Relaxed structures: amorphous Ge35As15Sb13Te37

A learned potential made each cell by melting and quenching, and DFT then relaxed it at 0 K.

A cell of the glass, with its volume free (15 As, 35 Ge, 13 Sb and 37 Te atoms), relaxed in r2SCAN+rVV10:
100
Lattice="14.5203 0 0 0 14.5203 0 0 0 14.5203" pbc="T T T"
As 6.674 9.891 0.158
Te 3.624 14.354 0.157
Te 0.755 11.63 0.536
Te 10.514 1.014 0.565
As 4.264 10.422 0.612
Sb 4.528 2.452 0.694
Ge 7.295 12.232 0.773
Sb 8.467 4.342 1.119
Ge 13.338 13.288 1.358
Ge 13.447 7.827 1.495
Te 11.285 9.331 1.51
Ge 5.004 12.628 1.539
Te 0.255 0.963 1.665
As 12.702 5.56 1.932
Te 1.832 4.703 2.395
Ge 12.455 2.165 2.51
Sb 9.256 11.869 2.525
Ge 10.327 5.602 2.595
Sb 7.086 7.922 2.813
Ge 9.834 14.474 2.87
Sb 2.798 7.29 3.001
Ge 9.815 7.933 3.225
Te 7.469 1.124 3.353
Te 6.658 5.115 3.384
Te 0.396 8.696 3.518
As 12.659 12.667 3.649
Ge 14.037 4.169 3.698
Ge 1.744 0.352 3.897
Te 4.627 12.465 4.073
As 11.811 0.408 4.304
Te 10.489 3.92 4.599
Te 0.536 12.605 4.632
Ge 8.036 11.407 4.945
Ge 6.86 9.122 5.21
Ge 6.835 13.692 5.235
Te 4.48 2.644 5.295
Ge 7.908 3.29 5.257
Te 0.334 2.061 5.632
Ge 10.203 8.491 5.613
Te 3.601 6.591 5.73
Sb 14.128 5.821 5.912
As 10.216 10.963 6.044
As 8.164 7.403 6.462
Te 9.287 0.513 6.633
Ge 4.817 8.766 6.575
Ge 5.268 0.553 6.712
Ge 1.195 8.42 6.707
Te 2.921 10.58 6.929
Te 13.521 10.076 6.972
As 2.934 14.405 7.04
Ge 2.547 2.376 7.123
Ge 12.942 3.585 7.138
Sb 12.161 7.517 7.16
Te 6.089 11.96 7.859
Te 13.335 13.864 8.032
Ge 11.526 1.319 8.086
Sb 1.821 4.884 8.294
Te 10.371 5.094 8.375
Ge 9.562 10.556 8.354
Ge 8.127 8.471 8.664
As 5.58 8.7 8.936
Ge 8.465 0.233 9.082
Te 6.11 1.499 9.105
Ge 8.173 12.319 9.345
Te 1.453 7.769 9.351
Ge 4.119 11.032 9.422
Te 14.272 3.384 9.509
Sb 11.827 9.952 9.544
Te 2.783 13.565 9.494
As 3.993 4.551 9.806
Ge 3.993 7.058 9.918
Te 7.374 4.791 10.187
Ge 9.13 6.702 10.161
Sb 12.367 12.75 10.395
Ge 11.957 4.503 10.532
Te 10.36 1.116 10.614
Te 0.302 11.257 11.027
As 12.674 6.87 11.07
Ge 4.771 0.127 11.227
Te 2.542 1.68 11.483
Ge 7.942 11.511 11.652
Te 10.162 10.214 12.138
Ge 3.8 4.921 12.247
As 6.306 9.796 12.215
Ge 6.234 4.743 12.523
Sb 10.42 7.106 12.529
Te 3.582 7.498 12.507
Te 4.022 11.083 12.485
Te 13.524 0.395 12.589
As 14.337 6.02 12.65
Ge 1.244 13.387 12.725
Te 10.438 4.155 13.173
Te 7.982 13.578 13.186
Te 6.609 2.29 13.285
Sb 13.574 10.113 13.328
As 2.53 3.309 13.561
Ge 11.74 13.36 13.92
As 0.475 7.916 14.096
Sb 13.076 4.167 14.226
Te 7.271 6.458 14.194

A cell of the glass, with its volume free (15 As, 35 Ge, 13 Sb and 37 Te atoms), relaxed in r2SCAN+rVV10:
100
Lattice="14.3525 0 0 0 14.3525 0 0 0 14.3525" pbc="T T T"
As 8.614 5.115 0.013
Ge 12.671 8.073 0.237
As 3.403 3.984 0.742
Te 10.025 8.655 0.734
As 5.726 6.983 0.762
Sb 1.362 7.183 0.854
Ge 12.563 3.665 1.073
Te 2.803 10.11 1.119
As 7.294 3.567 1.375
Te 14.073 1.486 1.492
Te 7.047 10.582 1.671
As 9.856 6.227 1.793
Te 6.219 0.284 1.861
Ge 5.004 8.93 2.048
Te 13.227 11.293 1.972
Ge 3.653 1.244 2.244
Ge 4.972 12.279 2.268
Sb 5.838 5.303 2.805
Te 10.264 1.981 3.024
As 12.402 5.301 3.014
Ge 12.518 0.632 3.402
Sb 13.175 8.816 3.444
Te 9.576 12.626 3.367
Te 2.164 13.515 3.416
Te 1.883 6.738 3.645
Sb 8.118 6.865 3.707
Ge 12.17 12.571 3.966
Sb 1.377 2.766 4.253
Ge 2.915 10.686 4.367
Ge 0.039 5.051 4.469
Ge 10.994 3.995 4.58
Sb 7.738 10.552 4.596
Ge 8.447 0.469 4.685
Te 5.003 8.717 4.69
Te 5.306 2.282 4.816
Te 10.933 8.785 5.182
Te 6.205 12.796 5.253
As 13.677 1.514 5.394
Te 0.389 9.931 5.538
Te 8.802 4.886 5.608
Sb 4.122 4.748 5.985
Ge 2.412 13.736 6.001
Ge 12.901 11.855 6.309
Ge 12.278 3.209 6.556
Te 10.448 0.202 6.682
Ge 3.873 1.213 6.683
Ge 0.048 13.875 6.7
As 2.213 3.005 6.871
Te 3.012 11.412 7.122
Te 13.8 5.225 7.185
Ge 5.717 11.094 7.411
Te 2.426 6.865 7.847
Sb 12.283 8.617 7.829
Te 9.238 10.955 7.799
Ge 5.421 4.603 8.316
As 10.859 2.313 8.356
Te 7.132 2.628 8.437
Ge 4.438 8.561 8.419
Te 6.593 6.93 8.497
Ge 8.782 13.464 8.52
Ge 5.096 1.022 8.808
Te 10.292 6.969 8.908
Ge 6.261 13.168 8.879
As 11.598 11.008 9.044
As 0.109 0.01 9.089
Ge 1.336 2.237 9.225
Ge 12.151 0.715 9.796
Ge 0.355 11.479 10.059
Sb 14.209 4.217 10.22
Ge 2.142 5.629 10.225
Sb 7.237 9.826 10.242
Ge 4.142 4.168 10.385
Te 0.017 8.595 10.427
As 3.447 1.814 10.54
As 10.192 13.762 10.518
Ge 3.695 8.904 10.838
Te 2.931 11.443 10.946
Te 10.05 3.665 11.178
Sb 9.336 8.068 11.314
Ge 11.041 10.097 11.318
Te 7.061 12.496 11.303
Ge 8.61 1.357 11.359
As 1.967 7.428 11.906
Te 6.104 4.654 12.03
Te 13.058 1.298 12.186
Te 5.693 8.923 12.519
Ge 13.057 9.537 12.564
Te 12.482 6.089 12.75
Te 14.222 11.901 12.786
Te 1.624 3.406 13.075
Te 9.998 11.522 13.253
Ge 5.597 0.585 13.537
Ge 10.412 3.442 13.791
Sb 4.454 11.897 13.865
Sb 11.952 13.512 13.867
Te 9.284 1.023 14.021
Ge 5.478 3.084 14.04
As 3.637 6.211 14.057
Te 2.929 14.348 14.077
Ge 14.306 5.011 14.31

A cell of the glass, with its volume free (15 As, 35 Ge, 13 Sb and 37 Te atoms), relaxed in r2SCAN+rVV10:
100
Lattice="14.374 0 0 0 14.374 0 0 0 14.374" pbc="T T T"
Ge 13.426 7.516 0.217
Ge 9.194 9.066 0.201
Te 3.449 7.814 0.535
As 13.901 9.913 0.521
Ge 1.972 10.044 0.567
Te 6.294 11.209 0.633
As 10.995 7.274 0.838
Ge 4.033 12.827 0.865
Ge 12.28 0.698 1.102
Sb 1.981 4.432 1.32
Te 10.756 10.996 1.43
As 14.319 2.466 1.745
As 9.722 0.422 1.82
Ge 6.891 1.081 1.772
Ge 5.401 9.042 1.971
Ge 0.03 6.115 2.149
Te 7.657 7.636 2.094
Ge 3.191 1.258 2.245
Te 13.67 13.015 2.46
Sb 6.2 3.541 2.74
Te 2.621 11.373 2.704
Te 8.981 4.117 2.992
Sb 12.672 4.249 3.04
As 9.491 12.665 3.058
Ge 12.907 9.253 3.275
Te 5.084 14.145 3.313
Sb 11.201 7.115 3.522
Sb 0.912 0.814 3.663
As 10.035 1.848 3.848
Te 3.001 3.435 3.807
Ge 9.281 9.11 3.925
Te 0.936 7.874 3.963
Ge 11.674 12.654 4.244
Sb 4.511 9.294 4.526
Te 6.666 11.126 4.665
Sb 6.068 6.732 5.097
Ge 6.586 2.454 5.192
Te 8.211 0.419 5.287
Sb 13.547 3.038 5.61
Te 11.986 10.387 5.571
Te 11.923 0.006 6.103
Ge 13.913 6.938 6.213
Te 8.447 7.824 6.334
Te 3.066 12.529 6.344
Te 1.251 4.854 6.623
Ge 0.029 13.159 6.643
Te 4.447 1.901 6.74
Te 7.816 4.017 6.948
Te 11.395 4.121 6.918
Ge 7.388 10.192 7.003
As 4.431 6.334 7.175
Te 1.424 8.58 7.513
Ge 5.33 13.673 7.536
Ge 5.412 4.166 7.936
Te 0.524 1.119 7.952
Te 9.239 11.723 8.001
As 5.302 9.854 8.3
Sb 9.66 1.478 8.401
Ge 2.677 11.366 8.716
Sb 6.07 7.421 9.137
Sb 11.521 9.076 9.123
Ge 14.088 9.669 9.234
Te 0.105 12.218 9.335
Ge 0.884 4.528 9.358
Te 12.315 6.391 9.368
Ge 1.933 6.934 9.648
As 11.223 14.005 9.671
Te 7.27 0.645 9.794
Ge 13.133 1.131 9.902
Te 4.141 13.318 10.031
Te 2.944 2.553 10.111
Te 8.498 5.099 10.137
Ge 7.89 12.51 10.121
As 5.478 3.482 10.312
As 12.464 3.474 10.279
Ge 5.788 11.231 10.338
Ge 10.051 3.025 10.526
As 4.088 7.388 10.903
Te 0.814 8.636 11.423
Te 7.778 8.514 11.688
Ge 4.529 5.138 11.903
Te 11.392 9.528 12.002
Ge 10.624 14.31 12.033
Ge 12.758 7.09 12.082
Sb 0.072 0.692 12.245
Te 8.949 12.356 12.478
Ge 13.126 3.006 12.593
Ge 8.343 6.063 12.587
Sb 5.137 9.685 12.558
Ge 13.658 11.025 12.606
As 9.497 2.045 12.723
Ge 2.872 3.376 12.734
Te 0.622 4.879 12.801
Te 2.704 11.617 12.958
Ge 10.758 5.603 13.354
As 12.553 13.587 13.387
Te 5.862 0.833 13.7
Te 6.19 5.32 13.903
Ge 3.22 0.915 14.058
As 11.206 3.133 14.158

A cell of the glass, with its volume free (15 As, 35 Ge, 13 Sb and 37 Te atoms), relaxed in r2SCAN+rVV10:
100
Lattice="14.4806 0 0 0 14.4806 0 0 0 14.4806" pbc="T T T"
Sb 8.889 1.996 0.152
Ge 2.511 2.678 0.228
Ge 12.866 2.905 0.177
Ge 13.084 10.04 0.254
Te 8.082 10.096 0.257
Te 0.876 13.815 0.673
Te 3.66 8.21 0.992
Ge 6.219 11.761 0.984
Te 11.785 12.112 1.209
As 7.382 13.888 1.259
Ge 8.195 5.846 1.427
Ge 13.751 6.556 1.386
Te 6.374 3.279 1.492
Ge 5.282 0.691 1.589
Ge 11.556 5.571 2.03
Ge 3.434 5.797 2.011
As 14.389 8.864 1.98
Te 10.108 7.754 2.056
As 1.499 11.219 2.682
Te 13.045 1.842 2.784
Sb 2.87 13.668 2.81
Te 2.799 2.319 2.867
Te 1.002 5.672 3.225
Sb 5.164 11.558 3.411
Sb 3.32 9.382 3.493
Ge 8.185 13.888 3.749
Te 9.365 2.442 3.807
Ge 5.183 5.099 3.884
Te 6.323 7.55 3.925
Ge 0.588 3.101 4.193
Sb 11.684 3.994 4.223
Ge 13.512 9.288 4.265
Te 11.049 10.172 4.416
Te 5.934 0.968 4.542
Sb 7.705 11.15 4.53
Ge 7.125 3.381 4.899
As 0.729 10.998 5.022
As 13.977 13.121 5.139
Te 9.728 5.978 5.874
Te 13.526 7.254 5.995
Ge 11.954 12.048 6.08
Te 3.337 12.96 6.052
Te 3.748 5.013 6.163
Ge 7.319 7.034 6.237
Te 10.304 14.03 6.324
Ge 10.96 8.334 7.012
Ge 5.298 0.053 7.092
Te 3.485 8.735 7.128
Ge 0.972 13.745 7.072
Ge 7.421 11.207 7.184
As 7.166 3.169 7.389
Ge 5.975 5.326 7.466
Te 1.162 1.857 7.579
Te 11.409 2.788 7.784
Ge 9.284 4.272 7.929
Te 8 8.76 8.062
Ge 9.377 12.409 8.172
Ge 3.654 1.418 8.535
Te 11.657 10.984 8.525
Ge 13.205 4.746 8.643
Ge 3.442 10.991 8.552
Sb 14.137 8.613 8.695
Ge 5.828 11.83 9.021
Sb 1.048 12.247 9.308
Te 11.812 7.061 9.437
Ge 3.352 7.423 9.398
As 6.343 14.198 9.682
As 8.808 14.261 9.693
As 1.062 6.485 9.781
Sb 5.536 5.861 10.017
Ge 4.49 3.309 10.145
Te 8.89 5.272 10.21
Te 12.964 14.084 10.192
Te 2.884 14.035 10.482
Ge 11.151 1.649 10.72
Te 7.171 10.597 10.911
Sb 0.498 1.641 10.996
Te 3.207 9.608 10.955
Te 12.92 3.7 11.222
Te 2.319 4.073 11.346
As 13.872 9.295 11.578
Te 10.834 11.099 11.973
Sb 7.657 13.668 12.047
As 8.053 1.951 12.075
Ge 5.729 2.628 12.198
Sb 1.122 7.443 12.343
Ge 5.386 9.551 12.69
Ge 12.857 12.745 12.88
Sb 11.831 8.313 13.076
As 0.266 10.988 13.138
Te 4.151 0.933 13.517
As 13.66 6.029 13.527
Te 11.364 0.847 13.599
Te 6.951 6.603 13.595
Ge 5.479 4.496 13.805
Te 4.236 11.755 13.823
As 0.457 1.604 13.901
Ge 9.554 12.27 14.061
As 3.073 4.991 14.16
Te 10.154 4.675 14.38

A cell of the glass, with its volume free (15 As, 35 Ge, 13 Sb and 37 Te atoms), relaxed in r2SCAN+rVV10:
100
Lattice="14.6433 0 0 0 14.6433 0 0 0 14.6433" pbc="T T T"
Te 8.32 13.784 0.054
Te 13.859 1 0.224
Ge 1.805 2.07 0.222
Ge 9.068 4.196 0.305
As 0.976 11.527 0.433
Ge 1.192 9.092 0.713
As 10.389 2.238 0.983
Te 12.242 7.812 1.036
As 13.208 11.827 0.954
Ge 13.005 3.445 1.189
Sb 6.474 0.919 1.317
Ge 3.986 12.995 1.258
Te 0.837 4.818 1.446
Te 5.33 4.645 1.457
Te 9.828 10.703 2.245
Ge 13.616 13.941 2.218
Sb 8.072 5.649 2.374
As 2.236 11.804 2.532
Te 2.725 1.336 2.672
Ge 8.681 1.586 2.683
Ge 3.539 6.361 2.75
Sb 12.486 10.049 2.853
Te 5.626 8.136 3.027
Ge 13.869 6.412 3.051
As 6.706 11.815 3.143
As 5.384 13.882 3.114
Te 0.983 8.517 3.258
Ge 1.209 13.909 3.281
Te 10.611 6.766 3.739
Te 12.635 2.853 3.862
Ge 12.233 0.279 4.078
Te 9.682 14.296 4.12
Sb 1.18 3.414 4.305
Te 8.214 3.531 4.308
Sb 8.77 9.001 4.333
Sb 4.704 10.396 4.337
Te 3.867 4.533 4.913
Te 7.015 11.395 5.749
Ge 1.043 14.046 5.725
Te 14.593 5.384 6.127
Ge 10.417 5.866 6.25
Te 6.206 0.763 6.251
As 2.992 8.232 6.279
Te 10.585 10.001 6.297
Ge 1.829 1.654 6.395
Sb 13.071 13.723 6.357
As 2.441 12.208 6.612
Te 7.921 6.813 6.724
Sb 0.316 8.755 6.696
Ge 2.471 5.849 6.782
As 11.917 7.81 6.908
Sb 11.567 3.155 7.312
Ge 3.98 1.187 7.55
As 8.873 3.23 7.784
Sb 0.46 11.274 8.114
Te 9.602 13.524 8.08
Ge 7.961 0.972 8.218
As 12.723 0.8 8.377
Ge 0.441 1.508 8.431
Te 4.248 8.93 8.475
Ge 8.762 10.311 8.508
Ge 3.307 13.609 8.453
Ge 8.764 7.741 9.04
As 0.694 7.653 9.145
Te 4.614 3.089 9.285
Ge 2.785 5.384 9.277
Ge 11.325 7.864 9.327
Te 5.304 12.318 9.495
Ge 2.015 9.701 9.617
Te 11.219 10.595 9.681
Te 11.844 4.508 9.838
Te 0.731 3.68 9.961
Ge 9.271 4.141 10.071
Te 1.332 14.207 10.082
Ge 7.534 0.709 10.647
As 7.852 6.109 10.678
Ge 9.334 13.628 10.689
Ge 13.463 7.818 10.771
Ge 2.802 2.304 11.231
Sb 5.206 14.384 11.426
Te 8.562 11.267 11.627
Ge 8.528 2.563 11.86
Te 2.223 10.806 11.949
Ge 2.377 6.787 11.983
Te 11.473 14.318 12.068
Te 13.003 9.956 12.293
Sb 9.582 7.339 12.359
As 14.494 6.282 12.492
Ge 4.465 9.508 12.505
Te 3.209 4.356 12.945
Ge 6.691 12.663 12.902
Te 11.002 5.136 13.444
Ge 9.788 1.106 13.466
Sb 5.897 5.765 13.494
As 7.126 3.366 13.665
Ge 14.1 8.215 13.9
Te 3.103 14.428 13.935
Te 3.352 7.891 14.414
Te 7.877 7.822 14.517
Te 5.457 11.073 14.617

A cell of the glass, with its volume free (15 As, 35 Ge, 13 Sb and 37 Te atoms), relaxed in r2SCAN+rVV10:
100
Lattice="14.4936 0 0 0 14.4936 0 0 0 14.4936" pbc="T T T"
Ge 10.567 4.109 0.07
Te 0.986 6.264 0.144
Te 9.004 9.502 0.559
Ge 7.269 14.319 0.73
As 12.686 3.314 1.133
Ge 10.568 12.074 1.133
Ge 2.643 2.783 1.238
Te 5.68 12.147 1.188
Ge 0.236 13.752 1.185
As 8.496 3.593 1.332
Sb 11.773 7.777 1.381
Te 4.906 8.505 1.454
Ge 13.442 5.607 1.656
Sb 3.053 5.37 1.852
Te 11.961 14.413 2.008
Ge 8.042 5.889 2.076
Te 4.699 1.507 2.267
Te 0.637 1.639 2.448
Ge 7.858 10.632 2.596
Te 1.339 11.912 2.951
Ge 10.021 6.799 3.155
As 9.664 2.784 3.341
As 6.452 8.847 3.513
As 11.206 4.683 3.664
Te 11.963 11.086 3.905
Te 0.304 5.528 3.974
Te 6.434 5.434 4.134
Sb 13.34 8.471 4.321
Ge 3.352 1.024 4.446
Te 6.856 13.385 4.449
Ge 9.46 10.497 4.604
Ge 1.866 13.568 4.839
Sb 4.864 10.459 4.934
As 14.158 3.185 5.118
Te 3.252 7.982 5.051
Sb 7.768 3.089 5.213
Ge 9.537 8.071 5.25
Sb 2.351 3.253 5.598
Te 14.054 14.304 5.925
Ge 11.364 5.235 6.029
Sb 0.63 10.016 6.087
Te 10.578 0.945 6.165
Ge 13.131 11.858 6.231
Ge 8.344 12.065 6.218
As 11.743 7.685 6.339
Sb 5.071 0.119 6.373
Ge 7.55 6.956 6.563
As 3.25 12.621 6.67
As 9.032 4.799 6.831
As 13.095 4.057 7.306
Te 6.53 10.482 7.285
Ge 3.304 7.374 7.568
Ge 9.556 13.659 7.823
Te 4.829 5.26 7.961
Ge 11.465 12.055 8.066
Te 2.661 2.144 8.152
Ge 11.403 2.448 8.174
Te 0.976 6.39 8.249
Sb 14.064 9.015 8.646
Te 10.348 9.762 8.557
Sb 1.876 13.909 8.623
As 3.825 9.426 8.805
Ge 9.267 3.587 8.991
Te 7.21 1.954 9.084
Te 11.803 6.133 9.612
As 1.695 10.395 9.591
Te 8.05 7.295 9.681
Te 4.462 13.35 9.71
Te 12.95 1.184 9.918
Te 13.362 12.064 9.905
Ge 9.014 0.124 10.073
Ge 5.754 6.157 10.234
Te 7.652 12.288 10.339
Ge 9.581 5.331 10.84
Ge 4.378 8.107 10.754
Ge 1.215 5.684 10.921
Ge 9.335 10.213 11.019
As 2.552 3.543 11.13
Ge 12.819 3.156 11.673
Sb 5.192 3.912 11.734
Ge 11.839 10.787 11.733
Ge 13.246 5.645 11.814
Ge 1.402 9.396 11.865
As 2.617 7.313 12.191
Te 5.939 9.666 12.173
Te 13.411 8.658 12.257
Ge 4.256 13.725 12.27
Te 10.289 2.603 12.434
Te 1.815 14.43 12.94
Te 6.087 0.871 13.038
Ge 1.828 2.564 13.34
Ge 4.519 11.514 13.384
Te 9.163 13.132 13.532
Sb 11.69 0.022 13.647
Te 10.392 6.547 13.571
As 13.859 2.205 13.698
Te 2.096 10.729 14.006
Te 12.799 11.741 14.059
Te 5.159 4.747 14.452
Sb 7.063 7.297 14.487
